Relaxed surfaces of LiAsSe2 (Cc)

Miller indices refer to the conventional cell with roughly a = 12.2 Å, b = 5.5 Å, c = 5.5 Å, beta = 113.1°. A slab's termination, or an adsorbate's site, needn't be the most stable one. Unless it was free, the lattice is the bulk crystal's, which may come from another functional.

A (100) slab (6 As, 6 Li and 12 Se atoms), relaxed in r2SCAN+rVV10 with the first 8 atoms held:
24
Lattice="5.5389 0 0 0 5.5759 0 0 0 28.3555" pbc="T T F"
Se 3.995 0.029 12.713
Se 1.544 2.817 12.713
As 1.557 0.39 13.187
As 3.981 3.177 13.187
Se 1.453 0.265 15.51
Se 4.085 3.053 15.51
Li 4.242 0.302 15.642
Li 1.297 3.09 15.642
Se 1.143 2.41 7.011
Se 4.396 5.198 7.011
As 1.233 0.015 7.532
As 4.306 2.803 7.532
Li 1.454 2.701 9.899
Se 4.206 2.666 9.863
Se 1.333 5.454 9.863
Li 4.085 5.489 9.899
Se 4.341 0.398 18.411
Se 1.198 3.186 18.411
As 1.244 0.75 18.876
As 4.295 3.538 18.876
Li 4.097 0.663 21.09
Li 1.442 3.451 21.09
Se 1.347 0.635 21.22
Se 4.192 3.423 21.22

A (010) slab (8 As, 8 Li and 16 Se atoms), relaxed in r2SCAN+rVV10:
32
Lattice="5.5759 0 0 0.7542 11.366 0 0 0 25.3129" pbc="T T F"
As 2.804 0.327 7.22
Se 2.686 2.643 7.168
Se 5.974 11.227 7.243
Li 5.5 2.48 7.385
Se 3.188 11.081 9.6
As 5.571 0.172 9.653
Se 5.469 2.499 9.931
Li 2.721 2.693 9.936
Se 5.845 8.212 9.89
Se 2.818 5.468 10.028
As 5.962 5.908 10.018
Li 3.1 8.361 10.042
Se 5.607 5.386 12.42
As 3.167 5.85 12.439
Li 5.502 2.626 12.647
Se 3.054 8.179 12.632
Se 2.677 2.496 12.681
Li 5.879 8.309 12.666
As 2.79 0.167 12.874
Se 5.984 11.069 12.893
As 5.585 0.225 15.294
Li 2.723 2.678 15.271
Se 3.195 11.151 15.285
Se 5.468 2.529 15.423
Se 5.846 8.182 15.382
Li 3.098 8.375 15.377
Se 2.811 5.398 15.713
As 5.948 5.855 15.66
Li 5.877 8.163 17.928
Se 5.597 5.544 18.069
As 3.181 6.01 18.093
Se 3.063 8.326 18.145

A (310) slab (8 As, 8 Li and 16 Se atoms), relaxed in r2SCAN+rVV10 with the first 12 atoms held:
32
Lattice="5.5759 0 0 -2.4108 10.066 0 0 0 27.3825" pbc="T T F"
Se 3.194 9.828 11.541
As 3.177 0.041 11.924
Se 0.265 3.44 12.415
Li 3.09 3.643 12.436
Se 0.406 7.28 13.284
As 3.555 7.536 13.683
Se 3.053 1.267 13.901
Li 0.302 1.213 14.098
Se 3.194 5.257 14.668
As 0.767 5.536 15.052
Se 3.43 8.934 15.542
Li 0.68 9.138 15.563
Se 2.852 6.426 7.155
As 0.43 6.655 7.494
Se 0.056 4.383 8.387
As 3.207 4.645 8.77
Se 0.276 8.075 9.319
Li 3.11 7.97 9.459
Se 2.836 1.754 10.203
As 0.425 2.041 10.562
Li 0.303 5.783 10.847
Se 3.057 5.774 10.839
Se 0.39 2.62 16.466
As 3.513 2.92 16.803
Li 3.461 6.646 16.955
Se 0.643 6.751 17.062
Se 3.16 0.706 17.896
As 0.736 0.97 18.289
Li 0.657 4.437 18.481
Se 3.411 4.447 18.597
Li 3.458 2.323 19.993
Se 0.638 2.239 20.236

A (110) slab (6 As, 6 Li and 12 Se atoms), relaxed in r2SCAN+rVV10 with the first 8 atoms held:
24
Lattice="5.5759 0 0 -2.4108 6.3219 0 0 0 27.727" pbc="T T F"
Se 2.817 1.77 12.009
As 0.39 2.189 12.229
Li 3.09 4.511 13.071
Se 0.265 4.324 13.153
Se 0.029 0.696 14.213
As 3.177 1.128 14.408
Se 3.053 3.171 15.519
Li 0.302 3.221 15.718
Se 2.856 4.388 7.056
As 0.432 4.73 7.239
Se 2.685 0.509 8.187
Li -0.055 0.526 8.343
Se 0.049 3.166 9.143
As 3.182 3.6 9.335
Se 3.062 5.572 10.615
Li 0.306 5.663 10.687
Se 0.385 5.638 17.085
As -2.058 6.053 17.226
Se 0.244 1.916 18.076
Li 3.068 2.105 18.052
Se 3.149 4.643 19.254
As 0.727 5.081 19.478
Li 0.284 0.756 20.334
Se 3.049 0.796 20.586
